Relaxed structures: Fm-3m SrCl2(110) on Pmn21 AgCd2GaS4(100)

4 cells of SrCl2(110) on 3 of AgCd2GaS4(100), with [001] along [010]; the film is strained by +0.7% and −0.9% in the plane and +0.0% along its normal. The learned potential PET-MAD placed the film on the substrate, for up to three pairs of terminations. DFT then relaxed up to 6 Å on each side of the interface, with the rest of the substrate held and the rest of the film rigid, and the same atoms of each slab alone.

The interface (18 Ag, 36 Cd, 64 Cl, 18 Ga, 72 S and 32 Sr atoms), relaxed in r2SCAN+rVV10:
240
Lattice="0 6.9023 0 -19.8274 0 0 0 0 56" pbc="T T F"
S -17.143 4.896 6.557
S -10.534 4.896 6.557
S -3.925 4.896 6.557
S -13.887 2.275 7.116
S -7.278 2.275 7.116
S -0.669 2.275 7.116
Cd -19.367 4.504 7.412
Cd -12.758 4.504 7.412
Cd -6.149 4.504 7.412
Cd -16.291 2.828 7.485
Cd -9.682 2.828 7.485
Cd -3.073 2.828 7.485
Ag -16.594 5.634 8.902
Ag -9.984 5.634 8.902
Ag -3.375 5.634 8.902
Ga -19.783 1.249 8.998
S -17.486 1.209 8.994
Ga -13.174 1.249 8.998
S -10.877 1.209 8.994
Ga -6.564 1.249 8.998
S -4.268 1.209 8.994
S -13.99 6.006 9.009
S -7.381 6.006 9.009
S -0.772 6.006 9.009
S -13.935 2.262 10.912
S -7.326 2.262 10.912
S -0.717 2.262 10.912
Cd -19.794 4.694 11.016
Cd -13.184 4.694 11.016
Cd -6.575 4.694 11.016
Cd -16.478 2.215 11.074
Cd -9.868 2.215 11.074
Cd -3.259 2.215 11.074
S -17.246 4.654 11.172
S -10.637 4.654 11.172
S -4.028 4.654 11.172
S -17.285 0.928 13.074
S -10.676 0.928 13.074
S -4.067 0.928 13.074
Ag -19.82 1.112 13.074
Ag -13.21 1.112 13.074
Ag -6.601 1.112 13.074
Ga -16.511 5.688 13.074
S -14.236 5.676 13.074
Ga -9.902 5.688 13.074
S -7.627 5.676 13.074
Ga -3.293 5.688 13.074
S -1.018 5.676 13.074
S -17.26 4.667 14.97
S -10.651 4.667 14.97
S -4.042 4.667 14.97
Cd -16.492 2.244 15.085
Cd -9.883 2.244 15.085
Cd -3.274 2.244 15.085
Cd -19.797 4.659 15.13
Cd -13.188 4.659 15.13
Cd -6.579 4.659 15.13
S -13.955 2.236 15.245
S -7.346 2.236 15.245
S -0.737 2.236 15.245
Ga -19.816 1.214 17.141
S -17.541 1.226 17.141
Ga -13.207 1.214 17.141
S -10.932 1.226 17.141
Ga -6.598 1.214 17.141
S -4.323 1.226 17.141
Ag -16.515 5.79 17.141
Ag -9.906 5.79 17.141
Ag -3.297 5.79 17.141
S -13.981 5.974 17.141
S -7.372 5.974 17.141
S -0.762 5.974 17.141
S -13.955 2.236 19.037
S -7.346 2.236 19.037
S -0.737 2.236 19.037
Cd -16.492 2.244 19.197
Cd -9.883 2.244 19.197
Cd -3.274 2.244 19.197
Cd -19.797 4.659 19.153
Cd -13.188 4.659 19.153
Cd -6.579 4.659 19.153
S -17.26 4.667 19.313
S -10.651 4.667 19.313
S -4.042 4.667 19.313
S -17.285 0.928 21.209
S -10.676 0.928 21.209
S -4.067 0.928 21.209
Ag -19.82 1.112 21.209
Ag -13.21 1.112 21.209
Ag -6.601 1.112 21.209
Ga -16.511 5.688 21.209
S -14.236 5.676 21.209
Ga -9.902 5.688 21.209
S -7.627 5.676 21.209
Ga -3.293 5.688 21.209
S -1.018 5.676 21.209
S -17.26 4.667 23.105
S -10.651 4.667 23.105
S -4.042 4.667 23.105
Cd -16.492 2.244 23.22
Cd -9.883 2.244 23.22
Cd -3.274 2.244 23.22
Cd -19.797 4.659 23.265
Cd -13.188 4.659 23.265
Cd -6.579 4.659 23.265
S -13.955 2.236 23.38
S -7.346 2.236 23.38
S -0.737 2.236 23.38
Ga -19.801 1.213 25.249
Ag -16.521 5.838 25.246
Ag -9.832 5.829 25.227
Ag -3.207 5.829 25.211
Ga -13.218 1.224 25.274
S -10.935 1.224 25.271
Ga -6.577 1.196 25.263
S -4.308 1.217 25.266
S -17.53 1.267 25.288
S -7.317 5.931 25.342
S -13.974 5.972 25.297
S -0.685 5.953 25.324
S -0.789 2.314 27.067
S -14.005 2.244 27.166
S -7.266 2.221 27.182
S -10.8 4.54 27.245
Cd -9.778 2.229 27.298
S -3.92 4.614 27.345
Cd -16.554 2.177 27.446
Cd -3.315 2.16 27.404
S -17.201 4.633 27.407
Cd -19.739 4.691 27.427
Cd -13.369 4.705 27.417
Cd -6.435 4.657 27.412
Ga -9.665 5.875 28.571
Ag -19.797 0.643 28.651
Ag -12.941 0.655 28.788
Ag -6.458 0.586 28.992
Ga -3.113 5.65 29.2
Ga -16.515 5.78 29.238
S -10.516 0.858 29.285
S -4.005 0.814 29.377
S -17.417 0.918 29.413
S -7.742 5.385 29.47
S -0.902 5.477 29.615
S -14.291 5.615 29.588
Cl -3.978 4.534 30.956
Cl -17.339 4.659 31.099
Cl -6.885 1.996 31.831
Sr -19.046 0.013 32.015
Cl -11.482 5.183 32.037
Sr -9.201 0.106 32.171
Cl -1.724 1.442 32.249
Cl -11.712 1.802 32.167
Sr -4.487 0.281 32.261
Sr -13.804 6.843 32.321
Cl -16.45 1.104 32.608
Cl -6.768 5.596 32.748
Cl -19.127 5.007 34.299
Sr -6.821 3.393 34.537
Cl -14.287 5.008 34.471
Cl -3.834 5.271 34.463
Cl -9.185 1.64 34.647
Sr -16.627 3.163 34.64
Sr -1.749 3.214 34.634
Sr -11.641 3.379 34.557
Cl -19.11 1.571 34.665
Cl -4.334 1.824 34.71
Cl -9.306 5.08 34.664
Cl -14.041 1.637 34.77
Cl -16.619 1.526 37.058
Cl -11.662 1.526 37.058
Cl -6.705 1.526 37.058
Cl -1.749 1.526 37.058
Cl -16.619 4.977 37.058
Cl -11.662 4.977 37.058
Cl -6.705 4.977 37.058
Cl -1.749 4.977 37.058
Sr -19.098 6.703 37.058
Sr -14.141 6.703 37.058
Sr -9.184 6.703 37.058
Sr -4.227 6.703 37.058
Cl -19.098 1.526 39.519
Cl -14.141 1.526 39.519
Cl -9.184 1.526 39.519
Cl -4.227 1.526 39.519
Sr -16.619 3.252 39.519
Sr -11.662 3.252 39.519
Sr -6.705 3.252 39.519
Sr -1.749 3.252 39.519
Cl -19.098 4.977 39.519
Cl -14.141 4.977 39.519
Cl -9.184 4.977 39.519
Cl -4.227 4.977 39.519
Cl -16.619 1.526 41.981
Cl -11.662 1.526 41.981
Cl -6.705 1.526 41.981
Cl -1.749 1.526 41.981
Cl -16.619 4.977 41.981
Cl -11.662 4.977 41.981
Cl -6.705 4.977 41.981
Cl -1.749 4.977 41.981
Sr -19.098 6.703 41.981
Sr -14.141 6.703 41.981
Sr -9.184 6.703 41.981
Sr -4.227 6.703 41.981
Cl -19.098 1.526 44.442
Cl -14.141 1.526 44.442
Cl -9.184 1.526 44.442
Cl -4.227 1.526 44.442
Sr -16.619 3.252 44.442
Sr -11.662 3.252 44.442
Sr -6.705 3.252 44.442
Sr -1.749 3.252 44.442
Cl -19.098 4.977 44.442
Cl -14.141 4.977 44.442
Cl -9.184 4.977 44.442
Cl -4.227 4.977 44.442
Cl -16.626 1.498 46.863
Cl -11.669 1.498 46.863
Cl -6.712 1.498 46.863
Cl -1.755 1.498 46.863
Cl -16.626 5.004 46.862
Cl -11.669 5.004 46.862
Cl -6.712 5.004 46.862
Cl -1.755 5.004 46.862
Sr -19.103 6.704 47.011
Sr -14.146 6.704 47.011
Sr -9.19 6.704 47.011
Sr -4.233 6.704 47.011
Sr -16.623 3.25 49.136
Sr -11.666 3.25 49.136
Sr -6.709 3.25 49.136
Sr -1.752 3.25 49.136
Cl -19.096 1.567 49.437
Cl -14.14 1.567 49.437
Cl -9.183 1.567 49.437
Cl -4.226 1.567 49.437
Cl -19.098 4.934 49.43
Cl -14.141 4.934 49.43
Cl -9.184 4.934 49.43
Cl -4.227 4.934 49.43

The strained slab of Fm-3m SrCl2(110) alone (64 Cl and 32 Sr atoms), relaxed in r2SCAN+rVV10:
96
Lattice="0 6.9023 0 -19.8274 0 0 0 0 30.72" pbc="T T F"
Cl -16.626 1.479 6.676
Cl -11.666 1.478 6.677
Cl -6.709 1.475 6.679
Cl -1.751 1.476 6.677
Cl -16.619 5.014 6.673
Cl -11.666 5.014 6.673
Cl -6.711 5.012 6.675
Cl -1.75 5.009 6.671
Sr -19.101 6.699 6.977
Sr -14.145 6.698 6.977
Sr -9.189 6.697 6.978
Sr -4.232 6.694 6.977
Sr -16.623 3.249 9.097
Sr -11.667 3.248 9.098
Sr -6.709 3.246 9.097
Sr -1.753 3.246 9.097
Cl -19.101 1.549 9.248
Cl -14.145 1.549 9.246
Cl -9.188 1.548 9.247
Cl -4.231 1.546 9.247
Cl -19.102 4.946 9.243
Cl -14.144 4.948 9.246
Cl -9.189 4.945 9.247
Cl -4.233 4.942 9.246
Cl -16.622 1.519 11.67
Cl -11.665 1.519 11.67
Cl -6.708 1.519 11.67
Cl -1.751 1.519 11.67
Cl -16.622 4.97 11.67
Cl -11.665 4.97 11.67
Cl -6.708 4.97 11.67
Cl -1.751 4.97 11.67
Sr -19.1 6.696 11.67
Sr -14.143 6.696 11.67
Sr -9.186 6.696 11.67
Sr -4.229 6.696 11.67
Cl -19.1 1.519 14.132
Cl -14.143 1.519 14.132
Cl -9.186 1.519 14.132
Cl -4.229 1.519 14.132
Sr -16.622 3.245 14.132
Sr -11.665 3.245 14.132
Sr -6.708 3.245 14.132
Sr -1.751 3.245 14.132
Cl -19.1 4.97 14.132
Cl -14.143 4.97 14.132
Cl -9.186 4.97 14.132
Cl -4.229 4.97 14.132
Cl -16.622 1.519 16.593
Cl -11.665 1.519 16.593
Cl -6.708 1.519 16.593
Cl -1.751 1.519 16.593
Cl -16.622 4.97 16.593
Cl -11.665 4.97 16.593
Cl -6.708 4.97 16.593
Cl -1.751 4.97 16.593
Sr -19.1 6.696 16.593
Sr -14.143 6.696 16.593
Sr -9.186 6.696 16.593
Sr -4.229 6.696 16.593
Cl -19.1 1.519 19.054
Cl -14.143 1.519 19.054
Cl -9.186 1.519 19.054
Cl -4.229 1.519 19.054
Sr -16.622 3.245 19.054
Sr -11.665 3.245 19.054
Sr -6.708 3.245 19.054
Sr -1.751 3.245 19.054
Cl -19.1 4.97 19.054
Cl -14.143 4.97 19.054
Cl -9.186 4.97 19.054
Cl -4.229 4.97 19.054
Cl -16.628 1.491 21.475
Cl -11.671 1.491 21.475
Cl -6.715 1.491 21.475
Cl -1.758 1.491 21.475
Cl -16.628 4.998 21.474
Cl -11.671 4.998 21.474
Cl -6.715 4.998 21.474
Cl -1.758 4.998 21.474
Sr -19.106 6.697 21.623
Sr -14.149 6.697 21.623
Sr -9.192 6.697 21.623
Sr -4.235 6.697 21.623
Sr -16.625 3.243 23.748
Sr -11.668 3.243 23.748
Sr -6.712 3.243 23.748
Sr -1.755 3.243 23.748
Cl -19.099 1.56 24.049
Cl -14.142 1.56 24.049
Cl -9.185 1.56 24.049
Cl -4.228 1.56 24.049
Cl -19.1 4.927 24.042
Cl -14.143 4.927 24.042
Cl -9.186 4.927 24.042
Cl -4.229 4.927 24.042

The interface (18 Ag, 36 Cd, 64 Cl, 18 Ga, 72 S and 32 Sr atoms), relaxed in r2SCAN+rVV10:
240
Lattice="0 6.9023 0 -19.8274 0 0 0 0 56" pbc="T T F"
S -17.567 1.436 6.704
S -10.958 1.436 6.704
S -4.349 1.436 6.704
S -13.917 5.937 6.8
S -7.308 5.937 6.8
S -0.699 5.937 6.8
Ga -19.545 0.88 7.43
Ga -12.935 0.88 7.43
Ga -6.326 0.88 7.43
Ag -16.299 6.31 7.412
Ag -9.69 6.31 7.412
Ag -3.08 6.31 7.412
Cd -19.796 4.655 8.833
Cd -13.187 4.655 8.833
Cd -6.578 4.655 8.833
Cd -16.528 2.227 8.856
S -13.964 2.232 8.883
Cd -9.919 2.227 8.856
S -7.355 2.232 8.883
Cd -3.31 2.227 8.856
S -0.746 2.232 8.883
S -17.255 4.667 9.086
S -10.646 4.667 9.086
S -4.037 4.667 9.086
S -17.244 0.946 10.953
S -10.635 0.946 10.953
S -4.026 0.946 10.953
Ag -19.781 1.029 11.045
Ag -13.172 1.029 11.045
Ag -6.563 1.029 11.045
S -14.228 5.622 10.956
S -7.619 5.622 10.956
S -1.01 5.622 10.956
Ga -16.508 5.684 10.98
Ga -9.899 5.684 10.98
Ga -3.289 5.684 10.98
S -17.26 4.667 12.871
S -10.651 4.667 12.871
S -4.042 4.667 12.871
Cd -16.492 2.244 12.986
Cd -9.883 2.244 12.986
Cd -3.274 2.244 12.986
Cd -19.797 4.659 13.031
Cd -13.188 4.659 13.031
Cd -6.579 4.659 13.031
S -13.955 2.236 13.146
S -7.346 2.236 13.146
S -0.737 2.236 13.146
Ga -19.816 1.214 15.042
S -17.541 1.226 15.042
Ga -13.207 1.214 15.042
S -10.932 1.226 15.042
Ga -6.598 1.214 15.042
S -4.323 1.226 15.042
Ag -16.515 5.79 15.042
Ag -9.906 5.79 15.042
Ag -3.297 5.79 15.042
S -13.981 5.974 15.042
S -7.372 5.974 15.042
S -0.762 5.974 15.042
S -13.955 2.236 16.938
S -7.346 2.236 16.938
S -0.737 2.236 16.938
Cd -16.492 2.244 17.098
Cd -9.883 2.244 17.098
Cd -3.274 2.244 17.098
Cd -19.797 4.659 17.054
Cd -13.188 4.659 17.054
Cd -6.579 4.659 17.054
S -17.26 4.667 17.214
S -10.651 4.667 17.214
S -4.042 4.667 17.214
S -17.285 0.928 19.11
S -10.676 0.928 19.11
S -4.067 0.928 19.11
Ag -19.82 1.112 19.11
Ag -13.21 1.112 19.11
Ag -6.601 1.112 19.11
Ga -16.511 5.688 19.11
S -14.236 5.676 19.11
Ga -9.902 5.688 19.11
S -7.627 5.676 19.11
Ga -3.293 5.688 19.11
S -1.018 5.676 19.11
S -17.26 4.667 21.006
S -10.651 4.667 21.006
S -4.042 4.667 21.006
Cd -16.492 2.244 21.121
Cd -9.883 2.244 21.121
Cd -3.274 2.244 21.121
Cd -19.797 4.659 21.166
Cd -13.188 4.659 21.166
Cd -6.579 4.659 21.166
S -13.955 2.236 21.281
S -7.346 2.236 21.281
S -0.737 2.236 21.281
Ga -19.816 1.214 23.177
S -17.541 1.226 23.177
Ga -13.207 1.214 23.177
S -10.932 1.226 23.177
Ga -6.598 1.214 23.177
S -4.323 1.226 23.177
Ag -16.515 5.79 23.177
Ag -9.906 5.79 23.177
Ag -3.297 5.79 23.177
S -13.981 5.974 23.177
S -7.372 5.974 23.177
S -0.762 5.974 23.177
S -7.374 2.318 25.003
S -13.947 2.235 25.095
S -0.718 2.213 25.108
Cd -3.258 2.204 25.233
Cd -19.783 4.648 25.16
Cd -13.174 4.672 25.162
Cd -6.555 4.721 25.224
Cd -16.484 2.13 25.27
Cd -9.904 2.209 25.26
S -17.248 4.556 25.287
S -10.644 4.65 25.323
S -4.008 4.629 25.37
S -17.346 0.78 27.223
S -4.114 0.835 27.189
Ag -6.688 1.282 27.183
Ga -16.551 5.543 27.207
S -14.269 5.745 27.195
Ga -9.916 5.652 27.248
S -7.625 5.788 27.242
S -10.678 0.909 27.28
Ga -3.201 5.628 27.26
S -0.915 5.667 27.264
Ag -13.232 1.24 27.355
Ag -0.065 1.219 27.425
Cd -13.13 4.162 28.676
Cd -19.746 4.108 28.948
Cd -3.301 2.295 29.007
S -17.235 4.344 29.019
Cd -16.147 1.934 29.09
Cd -9.596 2.3 29.093
S -10.709 4.601 29.076
Cd -6.359 4.711 29.117
S -3.833 4.733 29.225
S -7.141 2.356 29.39
S -13.753 2.043 29.715
S -0.919 1.972 29.696
Cl -17.385 1.173 31.129
Cl -10.093 1.346 31.536
Cl -6.345 5.733 31.557
Cl -0.011 5.296 31.71
Cl -14.469 5.369 31.735
Cl -4.523 2.09 31.913
Sr -17.102 3.908 32.039
Sr -7.495 3.075 32.148
Sr -12.469 3.171 32.209
Sr -1.775 3.021 32.272
Cl -9.916 4.62 32.314
Cl -15.207 2.49 33.688
Cl -19.108 2.468 33.81
Sr -4.999 6.602 34.229
Cl -12.11 1.336 34.426
Cl -7.422 1.312 34.414
Cl -2.559 4.818 34.365
Sr -9.794 6.446 34.445
Sr -14.575 6.622 34.416
Cl -2.469 1.26 34.492
Cl -17.238 5.513 34.534
Sr -0.081 6.529 34.474
Cl -12.332 4.845 34.613
Cl -7.276 4.772 34.598
Cl -19.758 1.319 36.908
Cl -14.801 1.319 36.908
Cl -9.844 1.319 36.908
Cl -4.887 1.319 36.908
Sr -17.279 3.044 36.908
Sr -12.322 3.044 36.908
Sr -7.365 3.044 36.908
Sr -2.409 3.044 36.908
Cl -19.758 4.77 36.908
Cl -14.801 4.77 36.908
Cl -9.844 4.77 36.908
Cl -4.887 4.77 36.908
Cl -17.279 1.319 39.369
Cl -12.322 1.319 39.369
Cl -7.365 1.319 39.369
Cl -2.409 1.319 39.369
Cl -17.279 4.77 39.369
Cl -12.322 4.77 39.369
Cl -7.365 4.77 39.369
Cl -2.409 4.77 39.369
Sr -19.758 6.495 39.369
Sr -14.801 6.495 39.369
Sr -9.844 6.495 39.369
Sr -4.887 6.495 39.369
Cl -19.758 1.319 41.83
Cl -14.801 1.319 41.83
Cl -9.844 1.319 41.83
Cl -4.887 1.319 41.83
Sr -17.279 3.044 41.83
Sr -12.322 3.044 41.83
Sr -7.365 3.044 41.83
Sr -2.409 3.044 41.83
Cl -19.758 4.77 41.83
Cl -14.801 4.77 41.83
Cl -9.844 4.77 41.83
Cl -4.887 4.77 41.83
Cl -17.279 1.319 44.292
Cl -12.322 1.319 44.292
Cl -7.365 1.319 44.292
Cl -2.409 1.319 44.292
Cl -17.279 4.77 44.292
Cl -12.322 4.77 44.292
Cl -7.365 4.77 44.292
Cl -2.409 4.77 44.292
Sr -19.758 6.495 44.292
Sr -14.801 6.495 44.292
Sr -9.844 6.495 44.292
Sr -4.887 6.495 44.292
Cl -19.764 1.346 46.712
Cl -14.807 1.346 46.712
Cl -9.851 1.346 46.712
Cl -4.894 1.346 46.712
Cl -19.764 4.742 46.713
Cl -14.807 4.742 46.713
Cl -9.851 4.742 46.713
Cl -4.894 4.742 46.713
Sr -17.285 3.045 46.861
Sr -12.328 3.045 46.861
Sr -7.371 3.045 46.861
Sr -2.414 3.045 46.861
Sr -19.761 6.494 48.985
Sr -14.805 6.494 48.985
Sr -9.848 6.494 48.985
Sr -4.891 6.494 48.985
Cl -17.279 1.276 49.28
Cl -12.322 1.276 49.28
Cl -7.365 1.276 49.28
Cl -2.409 1.276 49.28
Cl -17.278 4.811 49.287
Cl -12.321 4.811 49.287
Cl -7.364 4.811 49.287
Cl -2.408 4.811 49.287
